Relaxed structures: amorphous Si55Mg19Zr15Al11 oxide

A learned potential made each cell by melting and quenching, and DFT then relaxed it at 0 K.

A cell of the glass, with its volume free (Al4Mg7O63Si20Zr5), relaxed in r2SCAN+rVV10:
99
Lattice="10.6697 0 0 0 10.6697 0 0 0 10.6697" pbc="T T T"
Al 9.456 0.637 0.074
O 6.091 2.517 0.061
O 5.069 0.165 0.156
O 10.069 9.65 0.212
Si 2.15 3.989 0.423
O 3.399 5.017 0.385
O 7.759 0.492 0.458
O 0.806 4.873 0.545
O 1.584 7.212 0.585
Si 7.211 3.537 0.704
O 9.564 6.582 0.856
O 3.413 9.094 0.922
O 6.319 4.844 1.028
O 10.369 1.687 1.173
Mg 7.602 6.402 1.208
Zr 3.645 6.993 1.169
Mg 1.561 1.099 1.541
Si 4.271 10.346 1.549
O 2.196 2.996 1.668
Mg 9.61 8.368 1.709
O 7.68 8.28 1.809
O 8.056 2.948 1.895
O 1.13 9.844 1.992
O 3.455 0.829 2.276
O 5.467 9.769 2.423
Al 9.642 2.568 2.506
O 5.406 7.178 2.455
Si 6.393 8.478 2.733
O 2.963 6.001 2.797
Mg 3.492 2.683 3.093
O 7.595 5.661 3.083
O 0.361 7.645 3.113
O 9.99 4.286 3.243
Mg 5.641 5.249 3.33
Si 1.15 9.046 3.402
O 5.344 3.198 3.481
Zr 1.185 5.6 3.489
O 9.927 1.526 3.852
O 2.703 8.84 3.877
Si 8.552 4.746 3.952
O 6.717 0.937 4.105
O 2.124 3.813 4.224
O 6.874 8.92 4.244
Si 6.449 2.52 4.476
O 7.82 3.412 4.508
O 0.386 9.901 4.551
Si 6.295 10.285 4.948
Si 0.07 0.771 4.985
O 4.698 7.618 5.091
Si 3.689 8.876 5.145
O 1.521 1.521 5.196
O 8.973 5.716 5.224
O 4.65 10.189 5.161
O 5.488 5.2 5.342
O 1.153 6.236 5.322
Si 1.832 3.067 5.65
O 5.983 2.36 6.014
Si 5.364 6.558 6.094
O 9.971 0.725 6.423
O 0.593 3.772 6.444
O 6.922 10.291 6.439
O 3.161 3.193 6.549
O 2.849 8.635 6.513
Si 8.312 6.271 6.58
O 6.865 7.01 6.721
Zr 0.458 5.628 7.034
O 9.528 7.232 7.129
Zr 4.835 2.811 7.484
O 8.349 4.933 7.521
O 4.584 6.904 7.57
Si 3.04 7.624 7.776
Si 10.567 0.646 7.931
O 1.285 1.494 7.935
O 2.067 6.358 7.911
Si 6.984 10.027 8.01
O 0.369 9.768 8.255
O 5.419 4.341 8.433
Al 9.813 8.513 8.376
O 8.324 9.336 8.472
O 3.824 1.267 8.567
O 5.801 9.009 8.551
O 6.524 0.763 8.769
Al 5.987 7.26 8.885
O 2.952 8.611 9.044
O 9.616 1.182 9.091
Si 2.332 1.624 9.133
Si 8.507 5.172 9.133
O 10.138 5.4 9.196
Mg 4.23 10.076 9.2
O 7.521 6.46 9.458
O 0.171 7.626 9.485
O 2.281 3.136 9.701
O 8.176 3.948 10.11
Mg 5.073 4.878 10.187
O 2.046 0.503 10.296
O 5.007 6.89 10.277
Si 6.445 0.966 10.412
Zr 1.332 9.147 10.472
Si 0.179 6.297 10.575

A cell of the glass, with its volume free (Al4Mg7O65Si20Zr6), relaxed in r2SCAN+rVV10:
102
Lattice="10.8789 0 0 0 10.8789 0 0 0 10.8789" pbc="T T T"
O 2.244 7.663 0.064
O 8.68 9.293 0.061
O 3.801 5.509 0.172
Si 3.761 3.891 0.494
O 0.111 9.999 0.683
Si 0.909 4.326 0.819
Si 7.987 8.012 0.809
Si 9.385 10.636 0.863
O 2.26 3.471 0.994
O 4.617 9.95 1.142
O 7.555 0.015 1.288
O 10.484 3.416 1.252
Si 7.002 1.506 1.469
O 9.119 7.207 1.657
O 6.74 8.387 1.743
O 4.783 3.837 1.756
O 1.054 5.598 1.839
O 8.225 2.486 1.973
Mg 2.54 7.434 2.046
O 5.614 1.514 2.265
Si 5.394 9.126 2.308
O 9.757 0.352 2.352
Al 9.89 2.105 2.72
O 4.374 7.893 2.689
Mg 0.66 10.507 2.71
O 0.872 1.69 2.901
Si 4.95 2.788 2.987
O 1.616 8.822 3.044
Si 9.031 6.75 3.239
O 7.877 5.644 3.325
O 3.405 2.615 3.518
Si 1.027 5.564 3.486
O 5.622 10.096 3.547
O 10.419 6.059 3.808
O 2.425 6.307 3.812
Si 1.813 2.483 3.902
O 4.983 5.48 3.965
O 8.811 8.13 4.044
O 1.373 4.065 4.101
O 6.002 3.218 4.152
Al 6.611 4.89 4.176
O 9.563 2.532 4.404
Zr 4.505 7.247 4.685
Si 1.776 8.882 4.668
O 8.629 0.128 4.942
Mg 3.347 4.647 4.913
O 1.023 10.293 4.967
O 3.371 8.982 5.141
O 6.038 8.324 5.247
Al 5.063 10.069 5.204
O 1.785 1.843 5.395
O 4.226 0.682 5.482
O 1.002 7.713 5.497
Zr 8.091 9.187 5.546
Si 8.997 1.571 5.553
O 6.898 5.119 5.913
O 3.851 3.199 6.148
Si 3.25 1.712 6.195
O 3.751 6.026 6.237
O 7.569 2.053 6.313
O 6.402 10.468 6.445
Mg 5.804 3.389 6.486
O 8.383 7.367 6.666
O 9.827 9.449 6.727
O 10.045 1.356 6.837
Zr 0.782 0.014 6.923
Si 7.225 6.289 7.016
Zr 10.75 7.698 7.113
Si 6.84 0.905 7.298
O 5.803 6.95 7.524
O 2.656 1.046 7.578
Si 4.502 5.932 7.675
O 10.735 5.725 7.795
O 1.319 9.069 7.799
O 5.679 1.841 7.954
O 5.168 4.529 8.088
O 7.812 5.503 8.291
O 7.961 0.421 8.378
Al 9.589 1.158 8.727
O 3.346 6.48 8.688
O 0.144 0.115 8.903
O 9.334 2.871 9.02
Mg 3.964 1.108 9.104
Si 10.744 5.887 9.384
Mg 5.867 3.281 9.458
O 10.823 7.539 9.465
O 5.387 10.553 9.597
Si 7.837 5.722 9.859
Zr 1.06 9.314 9.899
O 2.921 10.204 10.015
Mg 7.219 10.87 10.144
O 4.131 2.846 10.208
O 0.932 4.96 10.202
Si 3.493 6.885 10.238
O 9.405 5.385 10.257
O 4.662 8.025 10.265
O 7.432 7.149 10.427
O 7.108 4.459 10.531
Si 4.396 9.625 10.455
O 9.299 0.969 10.614
O 6.87 1.996 10.764
Zr 8.775 3.166 10.812

A cell of the glass, with its volume free (Al4Mg7O63Si20Zr5), relaxed in r2SCAN+rVV10:
99
Lattice="10.8347 0 0 0 10.8347 0 0 0 10.8347" pbc="T T T"
O 6.251 7.3 0
O 1.349 8.19 0.026
Si 0.197 1.886 0.211
O 4.351 0.95 0.324
O 5.707 4.811 0.369
Si 4.791 10.237 0.605
O 10.774 3.392 0.791
O 3.678 9.083 0.781
O 0.295 5.971 0.934
O 7.124 1.864 1.107
O 8.05 5.891 1.132
O 2.355 4.325 1.36
Si 0.862 7.416 1.355
Si 9.316 9.227 1.373
O 0.605 0.936 1.495
Si 0.733 4.538 1.569
Al 5.576 1.5 1.79
O 10.529 8.352 1.932
O 7.969 8.483 1.914
O 5.696 10.488 1.921
O 9.192 10.624 2.235
Si 7.918 6.893 2.409
O 2.094 7.229 2.387
Si 10.587 0.598 2.823
O 4.421 2.316 2.846
O 6.426 6.787 3.038
Mg 7.237 10.418 3.142
O 0.369 4.569 3.16
O 9.017 6.607 3.531
O 6.611 1.504 3.6
O 0.566 10.262 3.586
O 10.192 1.814 3.745
Si 2.724 7.202 3.889
O 4.229 7.799 3.884
Si 5.157 2.015 4.275
Mg 8.366 2.03 4.296
Mg 1.871 3.934 4.316
Si 5.778 7.652 4.26
O 8.259 3.952 4.536
O 6.556 9.08 4.502
O 2.598 5.755 4.573
Zr 9.797 5.155 4.701
O 1.83 8.251 4.744
Si 1.109 9.647 4.949
O 8.502 0.156 5.13
O 4.706 0.767 5.162
O 5.284 3.344 5.228
O 2.697 2.571 5.419
Mg 6.634 4.689 5.354
O 6.067 6.708 5.557
O 2.048 10.736 5.639
O 0.454 4.273 5.767
Al 7.558 9.739 5.841
O 10.663 6.765 6.019
O 10.708 9.435 6.027
Si 2.18 1.341 6.312
Mg 1.746 5.993 6.394
O 8.364 8.212 6.359
Mg 9.861 0.644 6.619
O 8.347 5.386 6.672
Si 10.004 8.073 6.652
Al 4.817 0.325 6.819
O 4.305 9.511 6.846
O 0.7 1.751 6.926
O 6.654 10.612 7.101
O 3.031 7.125 7.154
O 8.279 2.161 7.299
Al 0.845 3.51 7.31
Zr 4.304 3.537 7.257
O 2.423 4.308 7.438
O 5.783 4.881 7.351
Zr 6.986 6.661 7.395
O 3.277 1.228 7.552
O 5.636 1.846 7.64
Si 3.824 8.315 7.754
Si 7.116 1.159 7.917
O 9.132 10.514 8.106
Zr 8.598 4.028 8.279
O 10.112 8.112 8.29
O 10.473 4.008 8.439
O 5.336 7.731 8.401
O 7.637 8.447 8.891
Si 9.128 9.218 9.011
O 3.122 8.959 9.091
O 7.545 5.753 9.25
O 3.944 3.414 9.377
O 7.247 0.967 9.501
Mg 3.168 1.582 9.642
Si 6.205 8.374 9.662
O 1.318 1.794 9.936
O 7.946 3.427 10.033
O 5.679 9.78 10.144
O 3.417 6.638 10.4
Si 2.907 8.18 10.488
Si 7.98 1.92 10.609
O 9.347 9.366 10.609
O 9.518 1.412 10.651
Zr 3.768 4.742 10.82
Si 6.926 5.784 10.79

A cell of the glass, with its volume free (Al4Mg7O65Si20Zr6), relaxed in r2SCAN+rVV10:
102
Lattice="10.9185 0 0 0 10.9185 0 0 0 10.9185" pbc="T T T"
O 1.525 5.424 0.064
Mg 5.425 0.387 0.337
O 7.526 0.431 0.334
O 8.074 3.07 0.343
O 3.574 1.484 0.55
O 1.474 10.147 0.454
Zr 1.277 1.175 0.628
O 4.934 9.499 0.606
Si 1.414 8.555 0.683
O 10.254 4.36 1.04
O 8.79 7.06 1.056
O 2.886 7.962 1.099
Si 7.574 1.793 1.21
Si 0.898 4.727 1.337
O 5.956 1.968 1.427
O 1.624 3.284 1.716
O 4.692 5.587 1.677
Si 4.026 8.936 1.79
Zr 4.654 3.494 1.89
O 0.419 8.087 1.88
O 0.549 1.056 2.426
O 8.512 1.67 2.481
Si 8.372 7.202 2.595
O 1.034 5.648 2.666
O 3.289 10.105 2.664
O 4.895 8.024 2.791
Si 5.342 6.475 2.898
O 6.968 6.472 2.919
O 8.228 8.779 2.991
O 6.225 3.902 3.088
Si 0.334 7.043 3.162
O 9.666 6.68 3.441
Zr 1.084 2.455 3.624
O 3.529 3.628 3.601
Al 8.631 1.339 4.128
Si 3.355 10.827 4.132
O 2.416 1.222 4.268
O 4.656 5.977 4.296
O 4.858 0.387 4.371
Si 6.854 3.632 4.54
O 0.988 7.612 4.511
Si 8.539 9.288 4.489
O 10.246 1.678 4.702
O 7.815 10.752 4.669
O 8.255 4.322 4.83
Si 4.105 4.554 4.82
O 10.083 9.588 4.788
O 7.147 2.049 4.854
O 0.315 4.181 4.971
O 2.731 9.794 5.261
Al 6.215 0.523 5.435
O 5.47 3.861 5.51
O 7.851 8.29 5.564
Zr 0.78 9.169 5.83
O 2.908 4.625 5.909
Al 9.64 4.644 5.931
Si 1.367 4.234 6.284
O 5.867 9.841 6.311
Al 10.753 1.7 6.376
Mg 4.023 9.262 6.637
O 1.391 2.611 6.65
O 0.524 0.178 6.872
O 9.594 2.989 6.897
O 8.804 5.802 6.932
Si 7.127 8.961 6.865
O 5.782 1.404 6.971
O 3.628 7.543 7.175
O 0.472 5.111 7.257
Mg 5.492 3.381 7.494
O 0.392 8.343 7.602
O 8.153 9.94 7.605
O 5.214 5.354 7.713
Mg 2.007 1.084 7.836
O 3.623 10.902 7.798
O 6.55 7.85 7.867
Zr 7.208 5.89 8.001
O 7.309 3.742 8.051
Si 5.022 0.68 8.207
Si 4.023 6.426 8.237
Si 8.732 3.035 8.303
O 8.591 1.522 8.767
O 2.833 5.482 8.769
O 4.636 2.143 8.998
Mg 0.956 5.676 9.074
Si 10.793 8.487 9.118
O 5.858 10.695 9.258
O 9.65 3.9 9.375
O 9.718 7.283 9.45
Zr 8.335 10.602 9.493
O 2.059 2.124 9.561
O 10.208 9.901 9.597
O 4.577 7.076 9.661
Mg 5.683 8.63 9.847
O 7.492 6.073 9.944
O 1.099 7.973 10.096
Si 3.511 2.505 10.167
O 7.631 8.718 10.27
Si 8.398 7.298 10.441
O 3.99 3.897 10.823
Mg 3.491 5.88 10.804
O 10.47 1.915 10.895
Si 9.635 3.298 10.904

A cell of the glass, with its volume free (Al4Mg7O63Si20Zr5), relaxed in r2SCAN+rVV10:
99
Lattice="10.8769 0 0 0 10.8769 0 0 0 10.8769" pbc="T T T"
O 0.837 10.508 0.008
O 5.892 7.555 0.141
Mg 1.454 8.439 0.065
Mg 6.176 5.451 0.179
Mg 9.176 6.962 0.319
O 6.423 10.204 0.696
O 1.961 4.002 0.759
Si 2.798 5.349 0.99
O 1.869 6.676 1.128
Si 6.527 8.666 1.135
O 7.93 5.755 1.174
O 8.18 8.491 1.175
Al 2.386 2.515 1.607
Si 0.847 10.509 1.638
O 5.967 4.498 1.975
O 1.567 9.111 1.977
O 10.156 10.279 2.094
O 1.648 0.925 2.189
O 4.064 2.571 2.291
O 10.222 7.61 2.334
Si 9.283 8.937 2.349
O 3.576 5.195 2.424
O 5.725 8.324 2.507
Si 7.428 5.099 2.56
O 4.168 10.436 2.752
Si 4.63 4.021 2.861
O 8.279 3.809 2.966
Zr 1.297 7.274 2.993
Si 4.493 9.005 3.36
O 1.878 2.918 3.495
O 8.372 9.187 3.64
O 1.082 5.463 3.736
O 9.069 1.354 3.794
O 7.193 6.182 3.753
O 3.224 8.028 3.783
Zr 3.252 0.982 3.915
Si 8.917 2.874 4.121
Si 0.977 3.977 4.324
O 4.974 4 4.393
O 10.306 3.592 4.521
O 2.412 10.368 4.702
O 5.335 9.076 4.795
Mg 8.804 10.716 4.816
O 5.281 0.859 4.901
Zr 7.32 7.81 4.904
O 0.874 7.934 5.047
O 7.866 2.995 5.404
Al 2.43 8.761 5.407
O 9.169 7.428 5.452
Mg 5.064 2.654 5.68
Si 5.762 10.417 5.723
O 3.221 1.986 5.916
O 1.494 3.915 5.925
O 7.327 10.1 5.863
Si 10.452 8.14 6.033
O 10.257 9.824 5.976
O 0.73 1.24 6.091
Si 1.796 2.39 6.546
O 3.447 7.963 6.575
O 6.656 7.379 6.755
Si 0.496 10.692 6.85
Si 7.752 3.296 6.954
Mg 4.766 6.623 6.966
O 1.746 9.656 6.979
O 4.975 10.315 7.122
O 6.126 3.12 7.276
O 8.117 4.826 7.314
O 4.091 4.791 7.4
O 10.661 7.699 7.551
Mg 2.149 4.695 7.802
O 8.598 2.271 7.884
O 1.625 2.757 8.129
Zr 3.536 9.375 8.102
O 10.836 0.158 8.307
Si 5.127 3.966 8.349
Al 6.82 7.92 8.48
O 5.027 7.698 8.621
O 2.818 0.453 8.693
O 1.705 6.287 8.691
Si 8.49 5.24 8.84
Si 0.194 6.765 8.834
O 10.11 5.431 8.883
O 4.345 2.785 9.117
O 7.105 9.542 9.119
O 5.989 4.951 9.217
O 7.942 6.722 9.308
Si 8.64 2.348 9.538
Zr 0.913 1.246 9.632
Si 3.822 1.347 9.637
O 5.093 0.366 9.752
O 8.242 3.924 9.823
O 3.14 8.636 10.028
O 7.57 1.231 10.052
Si 6.63 10.774 10.05
O 10.097 2.118 10.168
Al 4.316 7.365 10.184
O 10.738 7.593 10.19
O 2.762 1.68 10.834
O 3.963 5.758 10.787

A cell of the glass, with its volume free (Al4Mg7O65Si20Zr6), relaxed in r2SCAN+rVV10:
102
Lattice="11.0941 0 0 0 11.0941 0 0 0 11.0941" pbc="T T T"
O 2.395 7.124 0.029
Mg 6.158 4.387 0.235
O 10.987 4.101 0.327
O 4.969 2.609 0.393
O 2.433 3.501 0.625
O 8.142 4.25 0.727
O 4.754 5.717 0.69
O 1.793 9.617 0.714
O 9.433 6.644 0.772
Al 3.143 6.177 1.24
Si 6.643 9.679 1.233
Zr 1.447 0.314 1.343
O 5.906 8.183 1.264
Si 3.674 2.77 1.389
Si 1.076 3.989 1.444
Mg 9.537 3.108 1.624
O 3.086 1.353 1.796
O 5.441 10.704 1.754
O 1.692 5.389 2.007
O 10.416 8.642 2.054
O 7.916 9.782 2.139
Si 9.657 7.214 2.26
O 0.396 3.007 2.557
O 4.114 3.823 2.586
O 8.689 1.844 2.74
O 3.374 7.112 2.736
O 8.144 7.041 2.926
O 0.232 11.053 2.875
Mg 5.191 7.629 3.044
O 6.418 3.096 3.248
O 10.654 6.397 3.236
Si 10.891 9.557 3.329
Si 5.251 10.71 3.401
Zr 1.526 6.91 3.612
Si 7.466 1.929 3.737
Si 5.274 4.115 3.711
O 5.986 5.683 3.691
O 3.836 0.032 3.946
O 6.571 0.56 3.946
O 5.746 9.241 3.927
O 1.081 8.839 4.043
Mg 7.702 9.888 4.028
Si 7.59 6.111 4.131
O 8.398 4.733 4.283
O 9.635 9.446 4.346
Mg 0.262 2.309 4.621
O 8.027 2.343 5.225
O 4.676 3.86 5.18
O 1.915 6.05 5.259
Mg 2.675 11.059 5.392
O 1.663 3.377 5.507
O 7.666 7.025 5.45
Si 8.604 3.805 5.636
O 0.731 0.622 5.672
O 10.219 3.663 5.798
O 7.754 9.748 6.007
Al 3.263 3.136 6.074
Zr 9.387 8.336 6.075
Zr 0.666 5.016 6.412
O 10.369 6.506 6.356
O 3.497 1.411 6.521
O 7.712 4.499 6.817
O 2.015 9.964 6.941
O 5.279 10.676 6.934
O 10.568 9.607 6.992
Si 0.538 10.801 6.992
O 5.964 2.153 7.078
Si 6.72 9.951 7.208
O 3.791 8.057 7.276
Si 4.834 1.072 7.402
Mg 7.553 6.459 7.357
O 3.674 3.967 7.544
Zr 5.608 4.077 7.508
O 5.655 6.12 7.724
O 1.291 7.431 7.706
O 6.364 8.455 7.703
Si 2.37 8.604 7.829
O 8.898 7.718 8.026
Si 5.07 7.585 8.138
O 7.439 10.824 8.348
O 0.365 0.493 8.39
O 0.458 4.979 8.462
Zr 10.642 7 8.674
O 4.619 1.202 9.059
O 10.095 2.536 9.28
O 2.444 9.146 9.348
O 5.946 3.584 9.481
Si 10.593 1.055 9.643
Al 10.63 4.101 9.678
O 9.385 5.393 9.659
O 4.828 7.709 9.691
Si 7.729 11.066 9.905
Si 5.589 2.078 10.026
O 9.323 0.129 10.066
O 0.178 8.128 10.153
O 6.979 1.35 10.369
O 7.063 6.18 10.591
Si 1.7 8.476 10.644
O 7.029 9.885 10.748
O 0.454 1.113 10.962
Si 8.517 5.625 11.034
Al 5.627 7.084 11.047
